Relaxed structures from a DFT study of an N dangling bond (backed by two Si and one Ga) near the interface of Si3N4 on the polar faces of Al0.25Ga0.75N

They can include metastable forms and reference structures, such as a clean host or a free molecule. Learned potentials proposed many of the starting structures, and made any amorphous part.

A reaction's end (Al20Ga55H22N146Si50, charge +1), relaxed in r2SCAN:
293
Lattice="11.4786 0 0 -0.4415 11.4701 0 -0.3003 -0.2072 23.7841" pbc="T T T"
H 7.267 10.324 0.021
N 10.192 1.202 0.477
N 0.038 6.633 0.539
N 9.169 4.41 0.681
N 6.986 1.982 0.781
N 3.828 2.717 0.837
N 0.745 3.523 0.839
N 6.085 5.028 0.769
N 2.121 8.901 0.84
N 10.558 9.683 0.82
N 4.3 11.082 0.78
N 1.631 0.42 0.943
N 3.097 5.807 0.943
N 8.3 7.373 0.919
N 5.239 8.044 0.91
N 7.464 10.425 1.006
Ga 8.735 2.5 1.247
Ga 10.136 7.861 1.332
Al 9.245 10.969 1.316
Ga 6.533 0.281 1.427
Ga 3.354 0.896 1.441
Al 0.401 1.681 1.357
Ga 5.685 3.19 1.401
Ga 10.947 4.874 1.402
Ga 7.831 5.575 1.447
Ga 1.788 7.052 1.375
Al 0.835 10.191 1.412
Ga 2.575 4.1 1.459
Al 4.758 6.272 1.451
Ga 6.982 8.634 1.542
Ga 3.897 9.332 1.497
N 9.224 10.941 3.234
N 0.353 1.758 3.273
N 8.786 2.518 3.255
N 10.96 4.848 3.313
N 10.099 7.845 3.292
N 0.857 10.08 3.324
N 6.523 0.21 3.374
N 3.486 0.958 3.386
N 5.658 3.323 3.359
N 2.571 4.059 3.406
N 7.821 5.549 3.37
N 4.82 6.331 3.373
N 1.731 7.115 3.372
N 3.893 9.323 3.422
N 6.944 8.616 3.451
Ga 1.679 0.448 3.919
Ga 10.093 1.245 3.943
Ga 6.994 2.017 3.933
Al 3.037 5.832 3.924
Ga 10.544 9.652 3.929
Ga 3.898 2.757 3.988
Ga 0.8 3.521 3.967
Ga 9.198 4.289 3.952
Al 6.083 5.06 3.974
Ga -0.036 6.612 3.991
Ga 8.329 7.345 3.975
Al 5.212 8.081 4.013
Al 2.132 8.859 3.995
Ga 7.452 10.437 3.968
Ga 4.34 11.146 4.033
N 1.689 0.464 5.895
N 10.093 1.232 5.899
N 6.985 1.961 5.906
N 3.891 2.754 5.933
N 0.77 3.547 5.926
N 9.249 4.303 5.906
N 6.103 5.046 5.862
N 2.994 5.847 5.852
N -0.035 6.56 5.945
N 8.332 7.362 5.915
N 5.187 8.133 5.894
N 2.16 8.856 5.899
N 10.533 9.655 5.884
N 7.419 10.459 5.923
N 4.365 11.133 5.987
Al 6.543 0.216 6.529
Ga 8.758 2.503 6.514
Ga 5.666 3.262 6.531
Ga 2.566 4.055 6.52
Al 10.978 4.805 6.524
Ga 7.87 5.56 6.497
Ga 4.77 6.324 6.514
Al 1.717 7.099 6.49
Ga 10.11 7.877 6.529
Ga 6.973 8.646 6.499
Al 3.889 9.369 6.521
Ga 0.829 10.149 6.547
Ga 9.208 10.92 6.54
Ga 3.449 0.967 6.561
Ga 0.382 1.74 6.558
N 6.533 0.219 8.437
N 10.986 4.794 8.428
N 7.824 5.557 8.439
N 1.722 7.101 8.384
N 6.942 8.628 8.447
N 3.919 9.333 8.415
N 3.418 1.005 8.529
N 0.415 1.703 8.537
N 8.755 2.507 8.464
N 5.628 3.286 8.495
N 2.608 4.011 8.486
N 4.823 6.32 8.477
N 10.104 7.914 8.476
N 0.846 10.198 8.527
N 9.21 10.92 8.497
Ga 9.194 4.316 9.031
Al 6.101 5.037 9.043
Ga -0.041 6.609 9.023
Ga 8.311 7.366 9.009
Al 5.218 8.094 9.025
Ga 10.085 1.24 9.108
Ga 6.976 2 9.088
Al 3.894 2.76 9.096
Ga 0.841 3.52 9.126
Ga 3.018 5.82 9.085
Ga 2.151 8.862 9.11
Ga 7.424 10.41 9.073
Ga 4.305 11.138 9.059
Al 1.717 0.458 9.172
Ga 10.559 9.696 9.179
N 6.12 5.006 10.94
N 8.34 7.388 10.924
N 5.207 8.093 10.916
N 3.896 2.768 11.002
N 9.188 4.318 10.973
N 2.96 5.848 11.037
N -0.02 6.646 10.956
N 7.43 10.412 11.039
N 4.259 11.054 11.005
N 1.69 0.463 11.114
N 10.065 1.302 11.064
N 7.035 1.983 11.07
N 0.815 3.501 11.136
N 2.176 8.811 11.083
N 10.56 9.757 11.206
Ga 10.973 4.872 11.504
Ga 6.464 0.164 11.581
Al 8.776 2.578 11.574
Ga 5.663 3.235 11.619
Ga 7.842 5.635 11.563
Ga 4.777 6.28 11.551
Ga 10.095 7.907 11.595
Ga 6.976 8.603 11.558
Al 3.924 9.272 11.604
Ga 3.486 0.975 11.702
Al 0.35 1.715 11.655
Al 1.669 7.078 11.675
Ga 9.132 11.018 11.728
Ga 2.603 4.065 11.773
Ga 0.943 10.12 11.868
H 0.208 1.543 13.239
H 3.818 1.154 13.3
N 6.085 -0.021 13.412
N 8.932 2.949 13.41
N 10.791 5.203 13.472
N 8.069 5.776 13.499
N 5.01 6.114 13.45
N 9.985 7.821 13.493
N 6.973 8.29 13.45
N 2.951 4.283 13.65
N 1.388 7.155 13.552
N 4.049 8.696 13.559
N 5.565 3.144 13.711
N 9.015 -0.023 13.802
Si 9.163 4.58 13.841
N 1.564 9.835 13.82
H 6.543 3.376 13.917
H -0.005 4.538 13.864
H 4.255 9.632 13.949
Si 8.387 7.434 14.005
Si 5.48 7.625 14.043
Si -0.215 6.863 14.117
Si 4.557 4.66 14.201
H 0.446 2.648 14.271
Si 2.379 8.35 14.32
H 9.315 10.944 14.348
Si 5.552 1.323 14.406
Si 8.836 1.665 14.529
Si 6.936 11.168 14.482
N 0.555 3.391 14.984
N 7.247 1.391 15.109
Si 2.186 3.906 15.112
Si 0.881 10.604 15.112
N 1.499 0.81 15.375
N 10.651 10.645 15.541
N 9.184 4.377 15.624
N 3.356 2.731 15.699
N 8.455 7.859 15.715
N 4.64 0.455 15.762
N 10.07 1.849 15.764
N 5.678 7.654 15.755
N 6.576 10.177 15.793
H 8.348 3.876 15.937
N 4.709 4.826 15.937
N -0.412 6.773 15.866
Si 10.689 3.412 16.042
N 2.792 8.045 16.011
Si -0.122 0.798 16.143
Si 3.005 1.172 16.141
H 9.212 5.239 16.178
N 1.951 5.254 16.242
Si 7.022 8.588 16.302
Si 4.528 3.334 16.83
Si 9.795 7.602 16.758
Si 4.359 7.929 16.75
N 1.274 10.027 16.754
Si 5.253 10.863 16.781
H 6.394 2.021 16.908
Si 0.512 5.768 17.005
Si 3.448 5.391 17.055
Si -0.373 10.203 17.165
N 4.233 9.574 17.387
N 11.068 4.211 17.458
Si 2.498 9.166 17.458
N 5.691 2.36 17.569
H 6.815 6.037 17.684
N 2.583 1.351 17.787
N 10.292 8.92 17.801
N -0.159 0.327 17.864
N 9.396 6.424 17.93
N 6.837 0.12 18.031
N 3.488 3.998 18.046
N 4.053 6.698 17.952
N 7.077 8.764 18.012
H 2.046 0.608 18.208
N 0.604 6.753 18.435
Si 7.923 5.997 18.654
Si 7.358 10.361 18.738
Si 2.667 2.729 18.795
H 8.635 2.168 18.878
Si 10.057 3.884 18.92
Si 5.896 1.277 19.012
N 9.643 2.211 18.973
N 8.349 4.427 19.191
Si 10.567 6.513 19.223
N 2.098 8.849 19.192
Si 10.354 0.682 19.289
N 8.967 10.674 19.362
Si 10.098 9.298 19.509
Si 6.492 8.126 19.579
Si 4.269 6.278 19.679
N 4.969 -0.066 19.812
N 1.292 3.025 19.821
Si 1.602 7.269 19.801
N 10.933 4.981 19.922
N 3.818 2.295 19.97
N 5.419 4.902 20.013
N 2.558 5.857 20.126
N 7.491 6.859 20.102
N 4.885 7.922 20.128
N 6.404 2.482 20.221
N 9.889 7.766 20.164
N 6.632 9.754 20.177
Si 7.097 4.061 20.3
N 2.133 0.319 20.363
Si 1.71 10.064 20.441
Si 1.125 4.652 20.475
N -0.037 9.888 20.456
Si 4.891 3.368 20.614
Si 3.766 0.737 20.657
Si 4.773 9.737 20.665
Si 1.119 1.593 20.916
N 10.982 0.926 21.008
H -0.396 10.701 20.977
Si 8.691 7.37 21.329
N 0.697 7.367 21.41
H 0.159 8.233 21.373
N 3.13 9.88 21.533
Si 7.254 10.095 21.777
N 8.36 0.285 22.015
N 7.341 4.329 22.034
N 0.768 4.829 22.183
N 9.544 6.027 22.212
N 8.204 8.748 22.171
N 4.065 0.943 22.332
N 4.502 3.647 22.266
N 5.523 10.148 22.264
H 7.558 0.825 22.364
Si 9.801 1.254 22.388
N 1.663 2.298 22.396
N 10.102 3.035 22.377
H 5.46 6.141 22.392
Si -0.166 6.242 22.507
Si 8.952 4.404 22.693
Si 5.756 4.753 22.803
Si 4.044 10.83 22.818
Si 3.417 2.414 22.903
Si 0.364 3.35 22.901
H 1.898 8.675 23.603
H 10.207 9.454 23.58
H 7.941 7.322 23.692
H 4.968 7.896 23.673

A reaction's end (Al20Ga55H22N146Si50, charge +1), relaxed in r2SCAN:
293
Lattice="11.4786 0 0 -0.4415 11.4701 0 -0.3003 -0.2072 23.7841" pbc="T T T"
H 7.266 10.31 0.019
N 10.194 1.205 0.471
N 0.039 6.635 0.543
N 9.17 4.412 0.681
N 6.986 1.983 0.776
N 3.829 2.72 0.835
N 0.745 3.527 0.839
N 6.086 5.03 0.767
N 2.123 8.901 0.835
N 10.559 9.683 0.815
N 4.298 11.086 0.777
N 8.298 7.373 0.919
N 5.24 8.045 0.906
N 1.633 0.423 0.951
N 3.094 5.807 0.957
N 7.463 10.424 1.002
Ga 8.735 2.502 1.246
Ga 10.133 7.862 1.334
Al 9.244 10.969 1.31
Ga 6.535 0.281 1.425
Ga 3.362 0.899 1.444
Al 0.394 1.686 1.357
Ga 5.687 3.191 1.402
Ga 10.945 4.876 1.405
Ga 1.78 7.058 1.381
Al 0.834 10.185 1.41
Ga 2.571 4.091 1.463
Ga 7.832 5.575 1.45
Al 4.768 6.275 1.453
Ga 6.983 8.635 1.546
Ga 3.9 9.334 1.495
N 8.786 2.515 3.249
N 9.224 10.937 3.227
N 0.356 1.754 3.269
N 10.961 4.845 3.313
N 10.1 7.841 3.29
N 0.859 10.077 3.317
N 6.524 0.207 3.369
N 3.487 0.954 3.384
N 5.659 3.319 3.355
N 2.574 4.058 3.404
N 7.821 5.546 3.369
N 4.818 6.327 3.369
N 1.735 7.11 3.369
N 3.895 9.32 3.418
N 6.944 8.611 3.451
Ga 1.681 0.444 3.925
Ga 10.092 1.239 3.94
Ga 6.995 2.012 3.936
Al 3.04 5.827 3.935
Ga 10.542 9.649 3.927
Ga 3.901 2.753 3.991
Ga 0.801 3.517 3.968
Ga 9.197 4.285 3.955
Al 6.084 5.054 3.976
Ga -0.037 6.608 3.994
Ga 8.328 7.341 3.979
Al 5.213 8.077 4.016
Al 2.136 8.857 3.996
Ga 7.452 10.433 3.97
Ga 4.343 11.142 4.036
N 1.692 0.455 5.892
N 10.093 1.224 5.89
N 6.985 1.954 5.902
N 3.893 2.745 5.93
N 0.775 3.541 5.92
N 9.25 4.296 5.902
N 6.103 5.038 5.859
N 2.998 5.837 5.855
N -0.031 6.554 5.942
N 8.332 7.354 5.913
N 5.189 8.122 5.895
N 2.163 8.846 5.896
N 10.532 9.647 5.876
N 7.419 10.451 5.92
N 4.368 11.124 5.985
Al 6.545 0.21 6.535
Ga 8.758 2.494 6.515
Ga 5.667 3.254 6.538
Ga 2.569 4.043 6.53
Al 10.981 4.797 6.523
Ga 7.869 5.551 6.501
Ga 4.774 6.313 6.525
Al 1.721 7.09 6.494
Ga 10.11 7.869 6.529
Ga 6.974 8.639 6.506
Al 3.892 9.36 6.526
Ga 0.828 10.138 6.544
Ga 9.208 10.912 6.54
Ga 3.453 0.958 6.566
Ga 0.381 1.733 6.554
N 6.536 0.211 8.439
N 10.993 4.783 8.419
N 7.821 5.544 8.437
N 1.729 7.085 8.385
N 3.922 9.32 8.416
N 3.422 0.991 8.527
N 0.414 1.694 8.521
N 8.756 2.496 8.455
N 5.628 3.274 8.493
N 2.615 3.994 8.493
N 4.828 6.303 8.486
N 10.103 7.902 8.471
N 6.943 8.619 8.45
N 0.843 10.178 8.514
N 9.209 10.908 8.491
Ga 9.198 4.304 9.027
Ga -0.04 6.597 9.021
Ga 8.312 7.351 9.013
Al 5.222 8.079 9.03
Ga 10.086 1.229 9.106
Ga 6.978 1.997 9.101
Al 3.904 2.742 9.117
Ga 0.842 3.505 9.129
Al 6.105 5.013 9.065
Ga 3.023 5.802 9.092
Ga 2.153 8.849 9.106
Ga 7.425 10.403 9.083
Ga 4.31 11.126 9.069
Al 1.712 0.443 9.154
Ga 10.555 9.685 9.18
N -0.014 6.639 10.944
N 8.34 7.372 10.924
N 5.209 8.069 10.921
N 10.071 1.287 11.05
N 3.913 2.741 11.018
N 9.198 4.31 10.95
N 6.128 4.974 10.963
N 7.427 10.404 11.049
N 4.267 11.036 11.012
N 1.668 0.435 11.064
N 7.047 1.979 11.065
N 0.825 3.484 11.138
N 2.971 5.825 11.053
N 2.178 8.794 11.08
N 10.551 9.742 11.201
Ga 10.972 4.861 11.511
Ga 6.467 0.173 11.581
Al 0.353 1.691 11.647
Al 8.792 2.573 11.576
Ga 7.857 5.609 11.579
Ga 4.796 6.251 11.555
Ga 10.094 7.892 11.591
Ga 6.982 8.59 11.556
Al 3.927 9.256 11.594
Ga 3.451 0.942 11.719
Ga 5.688 3.203 11.728
Al 1.67 7.059 11.666
Ga 9.13 11.02 11.746
Ga 2.623 4.027 11.757
Ga 0.933 10.111 11.839
H 0.255 1.493 13.233
H 3.498 1.004 13.283
N 6.132 0.115 13.426
N 9.009 2.943 13.373
N 10.8 5.217 13.432
N 6.971 8.274 13.449
N 8.082 5.779 13.497
N 5.02 6.079 13.47
N 9.993 7.825 13.492
N 1.407 7.125 13.555
N 4.057 8.678 13.557
N 5.472 3.089 13.728
N 2.986 4.308 13.688
N 9.039 0.003 13.801
N 1.548 9.797 13.818
H -0.02 4.542 13.85
Si 9.16 4.565 13.913
Si 8.395 7.421 14.005
Si 5.489 7.611 14.047
H 4.259 9.61 13.958
Si -0.222 6.841 14.115
Si 4.66 4.574 14.224
H 0.483 2.662 14.282
Si 2.384 8.335 14.315
Si 5.717 1.493 14.43
H 9.332 10.969 14.351
Si 6.973 11.223 14.489
Si 8.893 1.735 14.554
N 0.567 3.413 14.983
Si 0.887 10.588 15.112
N 7.329 1.41 15.185
Si 2.147 3.973 15.152
N 1.54 0.791 15.38
N 10.666 10.655 15.542
N 9.294 4.362 15.574
N 4.689 0.549 15.747
N 8.46 7.878 15.712
N 10.128 1.853 15.777
N 3.287 2.803 15.756
N 5.69 7.662 15.761
N 6.571 10.195 15.771
N -0.388 6.819 15.872
Si 10.655 3.471 16.024
N 4.682 4.845 15.959
N 2.812 8.05 16.009
Si -0.09 0.81 16.143
Si 3.045 1.188 16.106
H 9.095 5.136 16.188
N 1.935 5.311 16.256
Si 7.032 8.61 16.294
H 7.339 4.01 16.384
H 6.803 4.517 16.426
Si 9.794 7.602 16.753
Si 4.375 7.95 16.752
N 1.272 10.014 16.753
Si 5.264 10.911 16.754
Si 4.519 3.374 16.87
H 6.397 2.103 16.971
Si 0.477 5.785 17.02
Si 3.429 5.432 17.064
Si -0.374 10.204 17.162
N 4.229 9.614 17.354
N -0.385 4.222 17.476
Si 2.501 9.176 17.464
N 5.637 2.355 17.607
H 6.785 6.123 17.745
N 2.598 1.365 17.77
N 10.284 8.929 17.803
N -0.129 0.326 17.873
N 9.394 6.446 17.947
N 6.841 0.141 18.031
N 4.053 6.729 17.96
N 7.074 8.79 18.008
H 1.93 0.677 18.098
N 3.46 4.034 18.065
H 8.746 2.148 18.499
N 0.596 6.771 18.455
Si 7.923 6.014 18.666
Si 7.362 10.38 18.738
Si 2.656 2.741 18.8
Si 10.06 3.9 18.904
Si 5.896 1.275 19.028
N 9.644 2.22 18.973
N 8.349 4.443 19.196
Si 10.558 6.529 19.238
N 2.111 8.861 19.195
Si 10.359 0.699 19.281
N 8.971 10.691 19.358
Si 10.099 9.312 19.505
Si 6.503 8.143 19.578
Si 4.273 6.296 19.685
N 4.97 -0.062 19.817
N 1.291 3.035 19.83
Si 1.6 7.283 19.807
N 10.926 4.991 19.935
N 3.815 2.308 19.966
N 5.419 4.914 20.012
N 2.561 5.874 20.131
N 7.498 6.882 20.12
N 4.893 7.94 20.129
N 6.395 2.488 20.23
N 9.893 7.787 20.183
N 6.637 9.771 20.178
Si 7.11 4.054 20.299
N 2.135 0.334 20.353
Si 1.712 10.078 20.436
Si 1.12 4.665 20.475
N -0.032 9.9 20.453
Si 4.888 3.384 20.612
Si 3.765 0.749 20.653
Si 4.777 9.745 20.668
Si 1.117 1.602 20.914
N 10.979 0.945 21
H -0.392 10.713 20.972
Si 8.692 7.392 21.341
N 0.7 7.379 21.421
H 0.162 8.246 21.385
N 3.128 9.89 21.534
Si 7.256 10.113 21.779
N 8.356 0.302 22.014
N 7.343 4.33 22.035
N 0.773 4.838 22.188
N 9.544 6.04 22.221
N 8.207 8.77 22.185
N 4.065 0.953 22.329
N 4.498 3.658 22.266
N 5.523 10.158 22.266
H 7.555 0.844 22.363
Si 9.798 1.267 22.38
N 1.66 2.3 22.399
N 10.104 3.047 22.377
H 5.465 6.146 22.392
Si -0.166 6.251 22.511
Si 8.953 4.414 22.694
Si 5.761 4.757 22.801
Si 4.043 10.838 22.816
Si 3.418 2.421 22.902
Si 0.362 3.357 22.901
H 1.899 8.671 23.597
H 10.202 9.451 23.575
H 7.938 7.322 23.693
H 4.972 7.898 23.669

A reaction's end (Al20Ga55H22N146Si50, charge +1), relaxed in r2SCAN:
293
Lattice="11.4786 0 0 -0.4415 11.4701 0 -0.3003 -0.2072 23.7841" pbc="T T T"
H 7.275 10.316 0.022
N 10.196 1.201 0.476
N 0.041 6.632 0.541
N 9.173 4.409 0.683
N 6.989 1.982 0.785
N 3.831 2.716 0.837
N 0.748 3.523 0.841
N 6.089 5.027 0.77
N 2.126 8.899 0.839
N 10.563 9.682 0.819
N 4.302 11.082 0.781
N 1.636 0.418 0.946
N 3.101 5.806 0.947
N 8.304 7.371 0.922
N 5.244 8.044 0.911
N 7.468 10.423 1.008
Ga 8.741 2.499 1.242
Ga 10.14 7.859 1.33
Al 9.25 10.969 1.311
Ga 6.536 0.279 1.423
Ga 3.359 0.896 1.439
Al 0.405 1.68 1.353
Ga 5.687 3.189 1.398
Ga 10.95 4.874 1.401
Ga 7.834 5.573 1.446
Al 4.764 6.271 1.45
Ga 1.792 7.051 1.372
Al 0.841 10.189 1.41
Ga 2.578 4.099 1.456
Ga 6.987 8.633 1.543
Ga 3.902 9.331 1.495
N 9.23 10.938 3.231
N 0.36 1.756 3.271
N 8.792 2.516 3.253
N 10.967 4.846 3.314
N 10.105 7.843 3.292
N 0.864 10.077 3.322
N 6.529 0.207 3.372
N 3.493 0.956 3.386
N 5.664 3.322 3.359
N 2.578 4.057 3.405
N 7.828 5.548 3.371
N 4.827 6.329 3.373
N 1.738 7.114 3.372
N 3.9 9.321 3.421
N 6.951 8.614 3.453
Ga 1.686 0.446 3.914
Ga 10.1 1.242 3.937
Ga 7 2.014 3.926
Ga 9.205 4.287 3.949
Al 3.045 5.83 3.92
Ga 10.55 9.651 3.924
Ga 3.904 2.755 3.985
Ga 0.807 3.518 3.962
Al 6.09 5.057 3.973
Ga -0.029 6.61 3.987
Ga 8.336 7.343 3.973
Al 5.218 8.079 4.011
Al 2.14 8.857 3.993
Ga 7.459 10.435 3.963
Ga 4.346 11.144 4.03
N 1.698 0.461 5.892
N 10.103 1.228 5.894
N 6.992 1.957 5.902
N 3.9 2.751 5.931
N 0.781 3.543 5.922
N 9.258 4.3 5.905
N 6.112 5.043 5.863
N 3.004 5.844 5.85
N -0.024 6.559 5.943
N 8.341 7.36 5.916
N 5.196 8.13 5.894
N 2.169 8.853 5.899
N 10.542 9.653 5.88
N 7.427 10.456 5.92
N 4.373 11.129 5.986
Al 6.552 0.213 6.524
Ga 8.766 2.496 6.504
Ga 5.674 3.256 6.526
Ga 2.576 4.052 6.518
Al 10.991 4.802 6.515
Ga 7.88 5.557 6.491
Ga 4.778 6.32 6.511
Al 1.728 7.096 6.487
Ga 10.122 7.875 6.522
Ga 6.981 8.645 6.495
Al 3.897 9.366 6.52
Ga 0.838 10.147 6.543
Ga 9.217 10.916 6.534
Ga 3.458 0.964 6.557
Ga 0.391 1.737 6.552
N 6.543 0.213 8.433
N 11.003 4.79 8.417
N 7.838 5.553 8.44
N 1.737 7.095 8.383
N 6.951 8.627 8.447
N 3.929 9.327 8.415
N 3.429 1.002 8.527
N 0.426 1.699 8.532
N 8.764 2.498 8.454
N 5.638 3.28 8.492
N 2.621 4.01 8.487
N 4.836 6.314 8.478
N 10.119 7.913 8.472
N 0.856 10.194 8.524
N 9.22 10.915 8.492
Ga 9.215 4.302 9.003
Al 6.11 5.027 9.032
Ga -0.027 6.603 9.014
Ga 8.326 7.37 8.988
Al 5.228 8.089 9.022
Ga 10.097 1.233 9.103
Ga 6.986 1.993 9.083
Al 3.905 2.756 9.096
Ga 0.854 3.514 9.123
Ga 3.031 5.816 9.089
Ga 2.16 8.859 9.107
Ga 7.436 10.41 9.073
Ga 4.315 11.134 9.056
Al 1.728 0.454 9.168
Ga 10.57 9.698 9.178
N 9.214 4.304 10.945
N 6.147 4.995 10.94
N -0.005 6.642 10.945
N 8.358 7.389 10.914
N 5.22 8.082 10.919
N 3.909 2.766 11.004
N 2.985 5.846 11.049
N 7.441 10.407 11.041
N 4.268 11.046 11.002
N 1.7 0.458 11.106
N 10.077 1.296 11.054
N 7.045 1.972 11.063
N 0.829 3.497 11.133
N 2.184 8.806 11.081
N 10.568 9.759 11.208
Ga 10.988 4.866 11.504
Ga 7.894 5.618 11.452
Ga 6.986 8.6 11.546
Ga 6.471 0.156 11.586
Al 8.788 2.567 11.567
Ga 5.677 3.217 11.623
Ga 4.804 6.268 11.555
Ga 10.119 7.908 11.573
Al 3.931 9.265 11.598
Ga 3.492 0.968 11.7
Al 0.36 1.708 11.655
Al 1.68 7.074 11.675
Ga 9.138 11.026 11.749
Ga 2.613 4.06 11.78
Ga 0.953 10.12 11.869
H 0.22 1.523 13.232
H 3.805 1.144 13.298
N 6.078 -0.034 13.413
N 8.916 2.943 13.383
N 10.752 5.217 13.437
N 6.971 8.28 13.445
N 8.058 5.784 13.501
N 5.114 6.073 13.467
N 1.382 7.149 13.549
N 9.985 7.805 13.473
N 4.046 8.671 13.555
N 5.56 3.132 13.716
N 2.946 4.304 13.658
N 9.009 -0.006 13.807
H 7.082 5.587 13.765
N 1.567 9.831 13.82
H -0.063 4.539 13.871
Si 9.178 4.529 13.939
H 4.253 9.607 13.945
H 6.538 3.325 13.958
Si 8.413 7.532 14.028
Si -0.216 6.846 14.124
Si 5.473 7.632 14.056
Si 4.545 4.637 14.221
H 0.427 2.66 14.284
Si 2.367 8.344 14.327
Si 5.542 1.306 14.416
H 9.311 10.975 14.36
Si 6.938 11.183 14.486
Si 8.812 1.708 14.567
N 0.526 3.415 14.979
N 7.224 1.383 15.117
Si 2.156 3.909 15.118
Si 0.883 10.608 15.112
N 1.5 0.813 15.371
N 10.656 10.641 15.535
N 9.184 4.329 15.604
N 3.349 2.74 15.698
N 8.462 7.891 15.722
N 4.627 0.451 15.764
N 10.077 1.84 15.761
N 5.682 7.657 15.761
N 6.571 10.179 15.791
N 4.705 4.83 15.946
N -0.398 6.796 15.867
Si 10.605 3.454 16.034
N 2.797 8.046 16.009
Si -0.124 0.804 16.138
Si 2.998 1.179 16.143
H 9.057 5.132 16.208
N 1.941 5.259 16.245
Si 7.018 8.603 16.317
Si 4.521 3.336 16.839
Si 9.804 7.597 16.768
Si 4.358 7.928 16.759
N 1.278 10.029 16.751
Si 5.25 10.868 16.786
H 6.405 2.056 16.919
Si 0.492 5.753 17.011
Si 3.434 5.392 17.059
Si -0.373 10.203 17.161
N 4.233 9.574 17.39
N 11.061 4.212 17.466
Si 2.497 9.169 17.462
N 5.678 2.356 17.575
H 6.803 6.048 17.694
N 2.577 1.355 17.789
N 10.296 8.921 17.804
N -0.161 0.321 17.86
N 9.387 6.435 17.94
N 6.84 0.121 18.033
N 4.048 6.699 17.954
N 7.075 8.768 18.02
N 3.478 4 18.05
H 2.034 0.613 18.203
N 0.595 6.75 18.44
H 8.716 2.143 18.548
Si 7.917 5.993 18.655
Si 7.36 10.365 18.746
Si 2.658 2.731 18.799
Si 10.05 3.886 18.915
Si 5.9 1.278 19.015
N 9.634 2.207 18.979
N 8.346 4.429 19.197
Si 10.559 6.512 19.23
N 2.094 8.851 19.193
Si 10.351 0.687 19.285
N 8.968 10.674 19.365
Si 10.1 9.299 19.511
Si 6.492 8.126 19.587
Si 4.266 6.278 19.683
N 4.967 -0.064 19.812
N 1.286 3.028 19.825
Si 1.596 7.269 19.8
N 10.922 4.978 19.932
N 3.806 2.301 19.977
N 5.415 4.904 20.017
N 2.555 5.859 20.127
N 7.49 6.861 20.107
N 4.882 7.925 20.129
N 6.392 2.479 20.228
N 9.889 7.77 20.173
N 6.63 9.756 20.181
Si 7.103 4.046 20.3
N 2.132 0.321 20.365
Si 1.708 10.066 20.443
Si 1.117 4.654 20.475
N -0.038 9.891 20.462
Si 4.886 3.372 20.614
Si 3.764 0.742 20.656
Si 4.771 9.739 20.666
Si 1.117 1.597 20.915
N 10.978 0.936 21
H -0.397 10.706 20.977
Si 8.688 7.373 21.331
N 0.697 7.369 21.415
H 0.157 8.234 21.377
N 3.128 9.88 21.535
Si 7.252 10.097 21.781
N 8.358 0.286 22.018
N 7.342 4.323 22.036
N 0.768 4.83 22.186
N 9.542 6.031 22.22
N 8.2 8.749 22.179
N 4.064 0.944 22.333
N 4.501 3.65 22.27
N 5.521 10.148 22.267
H 7.555 0.831 22.356
Si 9.799 1.258 22.38
N 1.661 2.297 22.398
N 10.102 3.038 22.38
H 5.465 6.142 22.396
Si -0.167 6.244 22.507
Si 8.953 4.405 22.692
Si 5.759 4.753 22.801
Si 4.042 10.83 22.817
Si 3.417 2.415 22.902
Si 0.364 3.351 22.901
H 1.903 8.673 23.601
H 10.212 9.452 23.579
H 7.945 7.321 23.695
H 4.974 7.895 23.674
